Relaxed structures from a DFT study of a recoiling N atom in Si3N4; β-Si3N4 structure, off the threefold axes, bonded to 3 Si, 182-atom cell at 0 K, 38° from pointing at a bonded neighbour, on a line that passes 1.1 Å from the Si atom 1.4 Å ahead

They can include metastable forms, forms that only their symmetry keeps from distorting, and reference structures, such as a clean host or a free molecule. Many lattices were held, and may come from another functional. Learned potentials proposed many of the starting structures, and made any amorphous part.

A supercell after a recoil (104 N and 78 Si atoms), relaxed in r2SCAN:
182
Lattice="11.4032 6.5836 0 11.4032 -6.5836 2.9051 7.6021 0 -11.6204" pbc="T T T"
N 12.85 -0.18 -10.814
Si 10.058 1.161 -10.801
Si 13.039 1.546 -10.823
N 11.431 2.2 -10.801
N 16.267 2.178 -10.824
Si 18.816 3.918 -10.819
N 20.406 4.67 -10.809
N 14.217 -2.192 -9.375
N 19.014 -2.233 -9.409
Si 9.841 -1.523 -9.358
Si 17.44 -1.513 -9.38
Si 20.382 -1.192 -9.406
Si 12.869 -1.114 -9.352
N 17.64 0.215 -9.37
N 25.274 0.19 -9.389
N 13.863 2.058 -9.396
Si 15.47 2.696 -9.375
N 15.238 4.401 -9.367
N 17.985 4.386 -9.384
Si 16.611 5.436 -9.37
N 11.449 -2.128 -9.328
N 21.465 1.972 -9.35
Si 23.046 2.696 -9.307
N 8.89 -1.732 -7.975
N 20.325 -0.268 -7.976
N 13.041 -0.107 -7.958
Si 16.835 -5.071 -7.924
N 15.255 -4.391 -7.926
N 20.045 -4.433 -7.909
Si 15.032 -2.682 -7.923
Si 22.614 -2.652 -7.917
N 16.604 -1.956 -7.928
N 24.201 -1.957 -7.923
N 28.05 -0.205 -7.917
Si 25.307 1.123 -7.932
Si 10.025 1.236 -7.883
Si 17.676 1.173 -7.916
Si 20.617 1.43 -7.925
Si 13.066 1.6 -7.932
N 23.889 2.085 -7.927
N 11.436 2.215 -7.943
N 16.265 2.185 -7.92
N 19.072 2.221 -7.904
Si 18.815 3.942 -7.928
N 16.66 6.379 -7.918
N 10.808 -2.885 -6.552
N 17.661 -4.621 -6.472
Si 19.217 -3.882 -6.485
N 14.239 -2.176 -6.47
N 19.003 -2.19 -6.49
N 21.803 -2.146 -6.47
N 11.454 -1.616 -6.508
Si 17.424 -1.497 -6.47
Si 25.049 -1.524 -6.467
Si 9.786 -1.44 -6.467
Si 20.379 -1.147 -6.472
Si 12.982 -1.002 -6.469
N 17.617 0.225 -6.464
N 25.268 0.192 -6.467
N 9.823 0.345 -6.464
N 21.499 1.436 -6.462
N 13.858 2.064 -6.464
Si 22.985 2.279 -6.467
Si 15.47 2.701 -6.461
N 15.246 4.407 -6.463
N 18.001 4.39 -6.466
Si 13.653 5.067 -6.457
Si 16.627 5.44 -6.459
Si 16.839 -5.069 -5.014
N 12.478 -4.496 -5.008
N 15.255 -4.391 -5.015
N 20.037 -4.355 -5.049
Si 15.028 -2.68 -5.012
Si 22.612 -2.633 -5.015
N 16.602 -1.955 -5.012
N 24.204 -1.952 -5.008
N 8.914 -1.815 -4.989
N 20.314 -0.276 -4.967
N 5.261 -0.199 -5.005
N 13.026 -0.116 -4.985
Si 25.302 1.129 -5.003
Si 10.034 1.209 -5.004
Si 17.663 1.171 -5.008
Si 20.608 1.422 -5.003
Si 13.053 1.596 -4.995
N 8.648 2.243 -4.984
N 11.441 2.221 -5.016
N 16.257 2.191 -5
N 19.059 2.202 -5.025
Si 11.222 3.932 -5.007
Si 18.829 3.926 -5.007
N 12.804 4.638 -5.007
N 17.667 -4.634 -3.558
Si 11.638 -3.898 -3.612
N 11.439 -2.171 -3.623
N 14.208 -2.194 -3.565
N 21.804 -2.172 -3.555
Si 9.84 -1.476 -3.588
Si 17.427 -1.504 -3.556
Si 5.222 -1.143 -3.553
Si 12.834 -1.129 -3.588
N 10.063 0.246 -3.56
N 17.615 0.221 -3.553
N 21.465 1.945 -3.582
N 6.258 1.984 -3.556
N 10.415 4.424 -3.552
N 15.237 4.419 -3.551
N 17.993 4.385 -3.551
Si 13.646 5.083 -3.556
Si 19.232 -3.916 -3.545
N 18.999 -2.216 -3.53
Si 20.373 -1.187 -3.531
N 25.273 0.196 -3.546
N 13.86 2.055 -3.532
Si 7.833 2.706 -3.541
Si 15.459 2.708 -3.543
Si 13.851 -5.418 -2.112
Si 16.828 -5.062 -2.102
N 12.448 -4.397 -2.136
N 15.239 -4.385 -2.105
Si 7.43 -2.664 -2.113
Si 15.017 -2.672 -2.111
N 16.593 -1.952 -2.103
N 9.011 -1.945 -2.123
N 5.251 -0.193 -2.1
N 12.866 -0.188 -2.121
N 20.43 -0.209 -2.099
Si 10.067 1.177 -2.106
Si 17.653 1.173 -2.103
Si 5.427 1.529 -2.107
Si 13.037 1.542 -2.1
Si 20.632 1.516 -2.119
N 8.656 2.189 -2.102
N 11.445 2.218 -2.095
N 16.257 2.199 -2.089
N 19.044 2.202 -2.109
Si 11.229 3.929 -2.103
N 12.808 4.645 -2.098
N 13.827 -6.361 -0.653
N 10.064 -4.614 -0.664
Si 11.647 -3.904 -0.68
N 6.618 -2.165 -0.656
N 11.435 -2.186 -0.68
N 14.209 -2.178 -0.658
Si 9.844 -1.505 -0.67
Si 17.429 -1.495 -0.652
Si 12.816 -1.146 -0.677
N 10.038 0.22 -0.658
N 17.605 0.228 -0.651
N 6.26 1.986 -0.657
Si 7.853 2.677 -0.65
N 10.42 4.421 -0.651
Si 13.654 5.085 -0.655
N 19.02 -2.167 -0.629
Si 5.223 -1.141 -0.649
Si 20.411 -1.145 -0.644
N 2.432 0.222 -0.643
N 13.869 1.986 -0.638
Si 15.454 2.688 -0.63
N 15.239 4.407 -0.633
Si 13.86 -5.416 0.796
N 12.453 -4.413 0.782
N 15.239 -4.382 0.806
Si 7.426 -2.672 0.79
Si 15.021 -2.669 0.792
N 9.003 -1.953 0.786
N 16.598 -1.958 0.799
N 12.841 -0.209 0.784
N 20.449 -0.201 0.803
Si 10.069 1.161 0.797
Si 17.648 1.17 0.804
Si 13.039 1.515 0.808
Si 20.627 1.519 0.787
N 11.452 2.207 0.803
N 16.251 2.207 0.835
N 19.039 2.2 0.791
N 10.063 -4.635 2.243
Si 11.637 -3.936 2.23
N 14.201 -2.188 2.244
Si 17.45 -1.522 2.244
N 19.04 -2.196 2.261
Si 20.415 -1.149 2.252
